Relaxed structures from a DFT study of Ta at the Σ3 (111)[1-10] symmetric tilt grain boundary in bcc Mo

They can include metastable forms and reference structures, such as a clean host or a free molecule. Learned potentials proposed many of the starting structures, and made any amorphous part.

A slab (Mo119Ta), relaxed in r2SCAN with the first 20 atoms held:
120
Lattice="8.9117 0 0 4.4559 7.7178 0 0 0 39.11" pbc="T T F"
Mo 5.629 3.098 18.113
Mo 10.085 3.098 18.113
Mo 7.857 6.957 18.113
Mo 12.313 6.957 18.113
Mo 1.177 0.522 18.783
Mo 5.633 0.522 18.783
Mo 3.405 4.381 18.783
Mo 7.861 4.381 18.783
Mo 3.335 1.945 20.019
Mo 7.791 1.945 20.019
Mo 5.563 5.804 20.019
Mo 10.019 5.804 20.019
Mo 1.04 0.786 21.205
Mo 5.496 0.786 21.205
Mo 3.268 4.644 21.205
Mo 7.724 4.644 21.205
Mo 5.498 3.351 21.928
Mo 9.954 3.351 21.928
Mo 7.726 7.21 21.928
Mo 12.182 7.21 21.928
Mo 3.395 1.786 6.493
Mo 7.864 1.785 6.494
Mo 10.085 5.65 6.477
Mo 5.629 5.658 6.493
Mo 5.63 3.081 7.206
Mo 10.086 3.127 7.205
Mo 7.896 6.917 7.207
Mo 12.275 6.917 7.207
Ta 1.174 0.51 7.887
Mo 5.63 0.507 7.946
Mo 3.402 4.366 7.945
Mo 7.858 4.366 7.944
Mo 3.415 1.803 8.95
Mo 7.846 1.803 8.95
Mo 5.63 5.64 8.95
Mo 10.086 5.654 8.96
Mo 5.63 3.082 9.827
Mo 10.086 3.078 9.839
Mo 7.855 6.942 9.84
Mo 12.318 6.942 9.839
Mo 1.175 0.511 10.795
Mo 5.631 0.507 10.792
Mo 3.399 4.372 10.792
Mo 7.863 4.372 10.792
Mo 3.41 1.803 11.689
Mo 7.853 1.803 11.688
Mo 5.631 5.651 11.688
Mo 10.087 5.657 11.69
Mo 5.632 3.084 12.611
Mo 10.088 3.084 12.615
Mo 7.861 6.941 12.615
Mo 12.315 6.941 12.615
Mo 1.177 0.512 13.499
Mo 5.632 0.51 13.509
Mo 3.403 4.371 13.509
Mo 7.862 4.371 13.509
Mo 3.405 1.796 14.419
Mo 7.861 1.796 14.419
Mo 5.633 5.657 14.42
Mo 10.089 5.656 14.42
Mo 5.634 3.086 15.319
Mo 10.09 3.084 15.318
Mo 7.86 6.947 15.318
Mo 12.32 6.947 15.318
Mo 1.175 0.522 16.221
Mo 5.631 0.522 16.22
Mo 3.402 4.381 16.22
Mo 7.859 4.381 16.22
Mo 10.09 5.66 17.15
Mo 3.406 1.801 17.152
Mo 7.862 1.801 17.152
Mo 5.635 5.659 17.152
Mo 3.266 2.073 22.866
Mo 7.722 2.073 22.866
Mo 5.494 5.932 22.866
Mo 9.95 5.932 22.866
Mo 1.042 0.781 23.799
Mo 5.498 0.781 23.8
Mo 3.27 4.64 23.8
Mo 7.725 4.64 23.8
Mo 5.494 3.358 24.684
Mo 9.95 3.358 24.684
Mo 7.721 7.217 24.684
Mo 12.177 7.217 24.684
Mo 3.266 2.069 25.587
Mo 7.722 2.069 25.587
Mo 5.494 5.928 25.587
Mo 9.95 5.928 25.587
Mo 1.039 0.781 26.494
Mo 5.495 0.781 26.494
Mo 3.267 4.64 26.494
Mo 7.723 4.64 26.494
Mo 5.495 3.355 27.411
Mo 9.951 3.355 27.411
Mo 7.723 7.214 27.411
Mo 12.179 7.214 27.411
Mo 3.267 2.069 28.325
Mo 7.722 2.069 28.325
Mo 5.494 5.928 28.325
Mo 9.95 5.928 28.325
Mo 1.039 0.779 29.259
Mo 5.495 0.779 29.259
Mo 3.267 4.638 29.259
Mo 7.723 4.638 29.259
Mo 5.495 3.352 30.152
Mo 9.95 3.352 30.152
Mo 7.723 7.211 30.152
Mo 12.178 7.211 30.152
Mo 3.267 2.063 31.158
Mo 7.723 2.063 31.158
Mo 5.495 5.922 31.158
Mo 9.951 5.922 31.158
Mo 1.039 0.779 31.882
Mo 5.495 0.779 31.882
Mo 3.267 4.637 31.882
Mo 7.723 4.637 31.882
Mo 5.495 3.346 32.606
Mo 9.951 3.345 32.606
Mo 7.723 7.205 32.606
Mo 12.179 7.205 32.606

A slab (Mo119Ta), relaxed in r2SCAN with the first 20 atoms held:
120
Lattice="8.9117 0 0 4.4559 7.7178 0 0 0 39.11" pbc="T T F"
Mo 5.629 3.098 18.113
Mo 10.085 3.098 18.113
Mo 7.857 6.957 18.113
Mo 12.313 6.957 18.113
Mo 1.177 0.522 18.783
Mo 5.633 0.522 18.783
Mo 3.405 4.381 18.783
Mo 7.861 4.381 18.783
Mo 3.335 1.945 20.019
Mo 7.791 1.945 20.019
Mo 5.563 5.804 20.019
Mo 10.019 5.804 20.019
Mo 1.04 0.786 21.205
Mo 5.496 0.786 21.205
Mo 3.268 4.644 21.205
Mo 7.724 4.644 21.205
Mo 5.498 3.351 21.928
Mo 9.954 3.351 21.928
Mo 7.726 7.21 21.928
Mo 12.182 7.21 21.928
Mo 3.405 1.8 6.502
Mo 7.861 1.8 6.502
Mo 5.633 5.659 6.502
Mo 10.089 5.659 6.502
Mo 5.633 3.091 7.222
Mo 10.089 3.091 7.222
Mo 7.861 6.95 7.222
Mo 12.317 6.95 7.222
Mo 1.177 0.517 7.932
Mo 5.633 0.517 7.932
Mo 3.405 4.376 7.932
Mo 7.861 4.376 7.932
Mo 3.406 1.805 8.953
Mo 7.862 1.805 8.953
Mo 5.633 5.664 8.953
Mo 10.089 5.664 8.953
Mo 5.633 3.091 9.841
Mo 10.089 3.091 9.841
Mo 7.861 6.95 9.841
Mo 12.317 6.949 9.841
Mo 1.178 0.52 10.788
Mo 5.634 0.52 10.788
Mo 3.406 4.378 10.788
Mo 7.862 4.378 10.788
Mo 3.406 1.806 11.691
Mo 7.862 1.806 11.691
Mo 5.634 5.665 11.691
Mo 10.089 5.665 11.691
Mo 5.634 3.09 12.614
Mo 10.09 3.09 12.614
Mo 7.862 6.949 12.614
Mo 12.318 6.949 12.614
Mo 1.178 0.517 13.51
Mo 5.634 0.517 13.51
Mo 3.406 4.376 13.51
Mo 7.862 4.376 13.51
Mo 3.407 1.802 14.419
Mo 7.862 1.802 14.419
Mo 5.635 5.66 14.419
Mo 10.09 5.66 14.419
Mo 5.635 3.09 15.32
Mo 10.091 3.09 15.32
Mo 7.863 6.949 15.32
Mo 12.319 6.949 15.32
Mo 1.176 0.525 16.22
Mo 5.632 0.525 16.22
Mo 3.404 4.383 16.22
Mo 7.86 4.383 16.22
Mo 3.407 1.802 17.153
Mo 7.863 1.802 17.153
Mo 5.635 5.661 17.153
Mo 10.091 5.661 17.153
Mo 3.266 2.073 22.865
Mo 7.721 2.074 22.865
Mo 5.494 5.932 22.865
Mo 9.95 5.933 22.866
Mo 1.042 0.782 23.8
Mo 5.497 0.781 23.8
Mo 3.269 4.641 23.8
Mo 7.726 4.641 23.8
Mo 5.494 3.359 24.683
Mo 9.95 3.359 24.683
Mo 7.721 7.218 24.683
Mo 12.178 7.218 24.683
Mo 3.266 2.071 25.586
Mo 7.722 2.071 25.586
Mo 5.494 5.93 25.586
Mo 9.95 5.93 25.591
Mo 1.039 0.783 26.493
Mo 5.495 0.779 26.495
Mo 3.263 4.644 26.495
Mo 7.726 4.644 26.495
Mo 9.951 3.35 27.411
Mo 5.495 3.357 27.404
Mo 7.716 7.221 27.41
Mo 12.186 7.221 27.41
Mo 3.26 2.068 28.325
Mo 7.729 2.068 28.326
Mo 5.495 5.938 28.326
Mo 9.95 5.931 28.337
Mo 1.039 0.783 29.268
Mo 5.494 0.759 29.253
Mo 3.246 4.654 29.253
Mo 7.743 4.655 29.253
Ta 5.495 3.356 30.14
Mo 9.95 3.358 30.167
Mo 7.724 7.214 30.167
Mo 12.177 7.214 30.167
Mo 3.26 2.064 31.171
Mo 7.73 2.064 31.171
Mo 5.495 5.935 31.171
Mo 9.951 5.928 31.18
Mo 1.039 0.783 31.891
Mo 5.495 0.792 31.897
Mo 3.274 4.638 31.897
Mo 7.715 4.638 31.897
Mo 9.951 3.362 32.621
Mo 7.732 7.205 32.62
Mo 12.17 7.205 32.62
Mo 5.495 3.352 32.671

A slab (Mo119Ta), relaxed in r2SCAN with the first 20 atoms held:
120
Lattice="8.9117 0 0 4.4559 7.7178 0 0 0 39.11" pbc="T T F"
Mo 5.629 3.098 18.113
Mo 10.085 3.098 18.113
Mo 7.857 6.957 18.113
Mo 12.313 6.957 18.113
Mo 1.177 0.522 18.783
Mo 5.633 0.522 18.783
Mo 3.405 4.381 18.783
Mo 7.861 4.381 18.783
Mo 3.335 1.945 20.019
Mo 7.791 1.945 20.019
Mo 5.563 5.804 20.019
Mo 10.019 5.804 20.019
Mo 1.04 0.786 21.205
Mo 5.496 0.786 21.205
Mo 3.268 4.644 21.205
Mo 7.724 4.644 21.205
Mo 5.498 3.351 21.928
Mo 9.954 3.351 21.928
Mo 7.726 7.21 21.928
Mo 12.182 7.21 21.928
Ta 3.404 1.795 6.424
Mo 7.859 1.781 6.5
Mo 5.618 5.659 6.5
Mo 10.101 5.659 6.5
Mo 5.649 3.094 7.229
Mo 10.071 3.094 7.229
Mo 7.86 6.924 7.227
Mo 12.316 6.945 7.224
Mo 1.193 0.521 7.92
Mo 5.615 0.521 7.92
Mo 3.404 4.351 7.92
Mo 7.86 4.372 7.915
Mo 3.404 1.799 8.984
Mo 7.86 1.792 8.955
Mo 5.625 5.662 8.955
Mo 10.095 5.662 8.955
Mo 5.64 3.09 9.841
Mo 10.08 3.09 9.841
Mo 7.86 6.936 9.84
Mo 12.316 6.945 9.835
Mo 1.172 0.512 10.793
Mo 5.637 0.512 10.793
Mo 3.405 4.38 10.793
Mo 7.86 4.374 10.784
Mo 3.405 1.802 11.677
Mo 7.861 1.8 11.688
Mo 5.63 5.663 11.688
Mo 10.091 5.663 11.688
Mo 5.632 3.085 12.612
Mo 10.09 3.085 12.612
Mo 7.861 6.947 12.613
Mo 12.317 6.945 12.617
Mo 1.181 0.516 13.505
Mo 5.63 0.516 13.505
Mo 3.405 4.37 13.505
Mo 7.861 4.373 13.506
Mo 3.406 1.8 14.423
Mo 7.862 1.8 14.42
Mo 5.635 5.657 14.42
Mo 10.089 5.658 14.42
Mo 5.635 3.089 15.317
Mo 10.09 3.089 15.317
Mo 7.862 6.946 15.317
Mo 12.318 6.947 15.315
Mo 1.175 0.522 16.221
Mo 5.632 0.523 16.222
Mo 3.403 4.383 16.221
Mo 7.859 4.382 16.22
Mo 3.407 1.801 17.149
Mo 7.863 1.801 17.151
Mo 5.634 5.66 17.151
Mo 10.091 5.66 17.151
Mo 3.266 2.073 22.867
Mo 7.722 2.073 22.866
Mo 5.494 5.932 22.866
Mo 9.95 5.932 22.866
Mo 1.042 0.782 23.799
Mo 5.497 0.782 23.799
Mo 3.269 4.64 23.799
Mo 7.725 4.641 23.8
Mo 5.494 3.358 24.684
Mo 9.949 3.358 24.684
Mo 7.721 7.217 24.684
Mo 12.177 7.217 24.684
Mo 3.266 2.07 25.587
Mo 7.722 2.07 25.587
Mo 5.494 5.929 25.587
Mo 9.95 5.929 25.587
Mo 1.039 0.782 26.494
Mo 5.495 0.782 26.494
Mo 3.267 4.641 26.494
Mo 7.722 4.641 26.494
Mo 5.495 3.356 27.411
Mo 9.951 3.356 27.411
Mo 7.723 7.215 27.411
Mo 12.179 7.215 27.411
Mo 3.266 2.07 28.325
Mo 7.722 2.07 28.325
Mo 5.494 5.929 28.325
Mo 9.95 5.929 28.325
Mo 1.039 0.781 29.259
Mo 5.495 0.781 29.259
Mo 3.267 4.64 29.259
Mo 7.723 4.64 29.259
Mo 5.495 3.354 30.153
Mo 9.95 3.354 30.153
Mo 7.722 7.213 30.153
Mo 12.178 7.213 30.153
Mo 3.267 2.065 31.158
Mo 7.723 2.064 31.158
Mo 5.495 5.924 31.158
Mo 9.951 5.924 31.158
Mo 1.039 0.78 31.882
Mo 5.495 0.78 31.882
Mo 3.267 4.639 31.882
Mo 7.722 4.639 31.882
Mo 5.495 3.347 32.607
Mo 9.951 3.347 32.607
Mo 7.723 7.206 32.607
Mo 12.179 7.206 32.607
